Relaxed point defects in CaCo3As8O16 (P2/m)

Each is one defect in a periodic cell, named by the atoms that it adds and removes. Nearby atoms may have rearranged, and its site needn't be the most stable one. Unless it was free, the lattice is the bulk crystal's, which may come from another functional.

One interstitial O atom (As32Ca4Co12O65, net moment 12 μB), relaxed in r2SCAN with the lattice free:
113
Lattice="0 -11.3815 0 -12.0506 0 0.0126 12.2131 17.0723 -12.1099" pbc="T T T"
O 7.603 5.684 -11.961
O 2.502 7.111 -12.044
O 2.502 9.947 -12.044
O 7.603 11.373 -11.961
O 2.503 12.786 -12.003
O 2.503 15.653 -12.003
O 4.783 8.529 -11.933
O 4.789 14.22 -11.923
As 8.996 8.529 -11.304
As 9 14.22 -11.293
As 3.372 5.693 -11.199
As 3.372 11.365 -11.199
O 0.332 5.687 -10.377
O -0.125 8.529 -10.403
O 0.332 11.371 -10.377
O -0.111 14.22 -10.398
O 6.154 4.267 -9.838
O 6.163 7.1 -9.844
O 6.163 9.958 -9.844
O 6.154 12.791 -9.838
As 0.901 2.838 -9.012
As 5.316 2.838 -8.972
As -0.721 5.68 -9.023
As 0.887 8.529 -9.018
As 5.334 8.529 -8.972
As -0.721 11.378 -9.023
As 6.972 5.682 -8.946
As 6.972 11.376 -8.946
O 0.082 1.421 -8.124
O 0.082 4.255 -8.124
O 0.069 7.113 -8.125
O 0.069 9.945 -8.125
O 5.961 -0.011 -7.521
O 6.252 2.838 -7.51
O 5.961 5.687 -7.521
O 6.288 8.529 -7.521
As 2.983 0.027 -6.859
As -2.846 2.838 -6.907
As 2.983 5.649 -6.859
As -2.834 8.529 -6.926
O -1.396 0.004 -6.234
O 1.579 2.838 -6.187
O -1.396 5.672 -6.234
O 1.565 8.529 -6.206
O -3.711 -1.42 -6.108
O -3.728 1.413 -6.086
O -3.728 4.263 -6.086
O -3.711 7.096 -6.108
Co -5.887 -1.412 -6.047
Co 0.061 -1.44 -6.045
O 3.909 -1.447 -6.037
Co -5.941 1.396 -6.043
Co 0.073 1.443 -6.044
O 3.879 1.411 -6.019
Co 0.073 4.233 -6.044
Co -5.941 4.281 -6.043
O 3.879 4.266 -6.019
Co -5.887 7.088 -6.047
Co 0.061 7.116 -6.045
O 3.909 7.124 -6.037
O -1.415 -2.853 -5.922
O 1.562 -0.01 -5.892
O -1.423 2.838 -5.906
O 1.562 5.686 -5.892
As 3.045 -2.853 -5.361
As -2.83 -0.003 -5.264
As -2.83 5.679 -5.264
As 2.997 2.838 -5.185
O -5.997 -2.853 -4.618
O -5.812 -0.008 -4.585
O -6.114 2.838 -4.598
O -5.812 5.684 -4.585
O 0.034 -4.287 -3.981
O 0.034 -1.418 -3.981
O 0.098 1.424 -3.973
O 0.098 4.252 -3.973
O 3.041 -2.853 -3.742
As -6.828 -5.683 -3.163
As -6.828 -0.022 -3.163
As 0.878 -5.677 -3.077
As -5.135 -2.853 -3.117
As -0.767 -2.853 -3.098
As 0.878 -0.028 -3.077
As -5.176 2.838 -3.132
As -0.732 2.838 -3.094
O -6.014 -7.116 -2.267
O -5.99 -4.286 -2.268
O -5.99 -1.419 -2.268
O -6.014 1.411 -2.267
O 0.265 -8.543 -1.695
O -0.173 -5.697 -1.717
O 0.221 -2.853 -1.698
O -0.173 -0.009 -1.717
As -3.218 -5.695 -0.885
As -3.218 -0.01 -0.885
As -8.857 -8.543 -0.797
As -8.857 -2.853 -0.784
O -4.634 -8.543 -0.178
O -4.632 -2.853 -0.164
O -7.459 -5.697 -0.142
O -7.459 -0.008 -0.142
Co -6.036 -9.991 -0.014
O -2.356 -9.967 -0.05
Ca -0.006 -9.971 -0.005
Co -6.036 -7.096 -0.014
O -2.356 -7.12 -0.05
Ca -0.006 -7.115 -0.005
Co -6.035 -4.3 -0.004
O -2.355 -4.278 -0.038
Ca -0.002 -4.28 -0.001
Co -6.035 -1.406 -0.004
O -2.355 -1.427 -0.038
Ca -0.002 -1.426 -0.001
